Relaxed structures from a DFT study of MeNH2 adsorbed on bare W(110)

They can include metastable forms and reference structures, such as a clean host or a free molecule. Learned potentials proposed many of the starting structures, and made any amorphous part.

A slab (CH5NW64), relaxed in rev-vdW-DF2 with the first 32 atoms held:
71
Lattice="10.9873 0 0 -3.6624 10.3589 0 0 0 24.0792" pbc="T T F"
W 0.916 1.295 5.016
W 3.662 1.295 5.016
W 6.409 1.295 5.016
W 9.156 1.295 5.016
W 0 3.885 5.016
W 2.747 3.885 5.016
W 5.494 3.885 5.016
W 8.24 3.885 5.016
W -0.916 6.474 5.016
W 1.831 6.474 5.016
W 4.578 6.474 5.016
W 7.325 6.474 5.016
W -1.831 9.064 5.016
W 0.916 9.064 5.016
W 3.662 9.064 5.016
W 6.409 9.064 5.016
W 0 0 7.259
W 2.747 0 7.259
W 5.494 0 7.259
W 8.24 0 7.259
W -0.916 2.59 7.259
W 1.831 2.59 7.259
W 4.578 2.59 7.259
W 7.325 2.59 7.259
W -1.831 5.179 7.259
W 0.916 5.179 7.259
W 3.662 5.179 7.259
W 6.409 5.179 7.259
W -2.747 7.77 7.259
W 0 7.77 7.259
W 2.747 7.77 7.259
W 5.494 7.77 7.259
W 0.916 1.295 9.505
W 3.662 1.291 9.503
W 6.409 1.296 9.502
W 9.155 1.295 9.506
W -0.003 3.883 9.502
W 2.747 3.883 9.504
W 5.479 3.895 9.512
W 8.239 3.884 9.502
W -0.914 6.475 9.501
W 1.846 6.464 9.511
W 4.579 6.475 9.501
W 7.329 6.475 9.502
W -1.831 9.063 9.507
W 0.915 9.062 9.502
W 3.663 9.067 9.502
W 6.409 9.064 9.505
W 0.001 0.001 11.68
W 5.494 0 11.674
W 8.239 0.004 11.675
W 1.823 2.577 11.667
W 4.572 2.571 11.658
W 7.321 2.591 11.676
W 10.068 2.589 11.675
W -1.832 5.179 11.673
W 0.901 5.167 11.656
W 6.42 5.187 11.658
W -2.743 7.769 11.674
W 0.006 7.765 11.676
W 2.754 7.785 11.657
W 5.501 7.782 11.662
W -0.914 10.355 11.677
W 3.666 5.182 11.802
N 3.598 5.148 14.086
H 3.365 4.174 14.313
H 2.761 5.697 14.32
H 5.632 5.017 14.642
H 4.943 6.659 14.694
C 4.743 5.603 14.914
H 4.533 5.477 15.987

A slab (CH5NW64), relaxed in vdW-DF2 with the first 32 atoms held:
71
Lattice="11.2424 0 0 -3.7475 10.5994 0 0 0 24.6384" pbc="T T F"
W 0.937 1.325 5.133
W 3.747 1.325 5.133
W 6.558 1.325 5.133
W 9.369 1.325 5.133
W 0 3.975 5.133
W 2.811 3.975 5.133
W 5.622 3.975 5.133
W 8.431 3.975 5.133
W -0.937 6.625 5.133
W 1.873 6.625 5.133
W 4.684 6.625 5.133
W 7.495 6.625 5.133
W -1.874 9.274 5.133
W 0.937 9.274 5.133
W 3.747 9.274 5.133
W 6.558 9.274 5.133
W 0 0 7.427
W 2.811 0 7.427
W 5.622 0 7.427
W 8.431 0 7.427
W -0.937 2.65 7.427
W 1.873 2.65 7.427
W 4.684 2.65 7.427
W 7.495 2.65 7.427
W -1.874 5.299 7.427
W 0.937 5.299 7.427
W 3.747 5.299 7.427
W 6.558 5.299 7.427
W -2.811 7.95 7.427
W 0 7.95 7.427
W 2.811 7.95 7.427
W 5.622 7.95 7.427
W 0.937 1.325 9.729
W 3.747 1.322 9.727
W 6.558 1.327 9.726
W 9.368 1.325 9.731
W -0.003 3.973 9.726
W 2.812 3.975 9.731
W 5.605 3.986 9.737
W 8.43 3.974 9.726
W -0.935 6.625 9.725
W 1.89 6.613 9.737
W 4.685 6.625 9.727
W 7.499 6.625 9.726
W -1.873 9.274 9.731
W 0.936 9.273 9.726
W 3.747 9.278 9.726
W 6.558 9.274 9.729
W 5.621 0 11.949
W 1.864 2.635 11.942
W 4.677 2.63 11.934
W 0.918 5.286 11.93
W 6.57 5.309 11.932
W 9.368 5.299 11.949
W -2.806 7.95 11.95
W 2.818 7.967 11.932
W 5.63 7.964 11.938
W 0.001 0.001 11.957
W 8.431 0.004 11.951
W 10.302 2.648 11.951
W 7.49 2.652 11.951
W 0.006 7.945 11.951
W -0.935 10.595 11.952
W 3.752 5.302 12.088
N 3.644 5.261 14.461
H 3.469 4.282 14.689
H 2.78 5.755 14.686
H 5.667 5.245 15.102
H 4.898 6.84 15.121
C 4.751 5.784 15.337
H 4.506 5.652 16.394

A slab (CH5NW64), relaxed in RPBE with the first 32 atoms held:
71
Lattice="11.0749 0 0 -3.6916 10.4415 0 0 0 24.2712" pbc="T T F"
W 0.923 1.306 5.057
W 3.691 1.306 5.057
W 6.46 1.306 5.057
W 9.229 1.306 5.057
W 0 3.916 5.057
W 2.769 3.916 5.057
W 5.538 3.916 5.057
W 8.306 3.916 5.057
W -0.923 6.526 5.057
W 1.846 6.526 5.057
W 4.615 6.526 5.057
W 7.383 6.526 5.057
W -1.846 9.136 5.057
W 0.923 9.136 5.057
W 3.691 9.136 5.057
W 6.46 9.136 5.057
W 0 0 7.317
W 2.769 0 7.317
W 5.538 0 7.317
W 8.306 0 7.317
W -0.923 2.61 7.317
W 1.846 2.61 7.317
W 4.615 2.61 7.317
W 7.384 2.61 7.317
W -1.846 5.22 7.317
W 0.923 5.22 7.317
W 3.691 5.22 7.317
W 6.46 5.22 7.317
W -2.769 7.831 7.317
W 0 7.831 7.317
W 2.769 7.831 7.317
W 5.538 7.831 7.317
W 0.923 1.305 9.583
W 3.691 1.302 9.581
W 6.46 1.307 9.581
W 9.228 1.306 9.585
W -0.003 3.914 9.58
W 2.769 3.915 9.585
W 5.522 3.927 9.593
W 8.304 3.915 9.581
W -0.921 6.527 9.58
W 1.862 6.515 9.592
W 4.616 6.527 9.582
W 7.386 6.527 9.58
W -1.845 9.135 9.585
W 0.922 9.134 9.581
W 3.692 9.139 9.58
W 6.461 9.137 9.583
W 0.906 5.207 11.748
W 2.776 7.847 11.749
W 0.001 0.001 11.772
W 5.537 0 11.766
W 8.305 0.004 11.767
W 1.837 2.598 11.758
W 4.607 2.592 11.752
W 7.379 2.612 11.768
W 10.148 2.61 11.767
W -1.847 5.221 11.766
W 6.471 5.229 11.751
W -2.765 7.831 11.765
W 0.006 7.827 11.769
W 5.544 7.842 11.755
W -0.921 10.437 11.768
W 3.697 5.221 11.915
N 3.568 5.182 14.252
H 3.269 4.224 14.452
H 2.757 5.772 14.459
H 5.554 4.907 14.94
H 4.984 6.593 14.96
C 4.696 5.554 15.157
H 4.41 5.443 16.214
